Relaxed crystal structures

GaBi (P63mc), relaxed in HSE06+D3:
{"group": "P6_3mc", "cell": {"a": 4.399, "c": 7.256}, "sites": [["Ga", "2b", "1/3", "2/3", 0], ["Bi", "2b", "1/3", "2/3", 0.3738]]}

InBi (P63mc), relaxed in HSE06+D3:
{"group": "P6_3mc", "cell": {"a": 4.669, "c": 7.699}, "sites": [["In", "2b", "1/3", "2/3", 0], ["Bi", "2b", "1/3", "2/3", 0.3735]]}
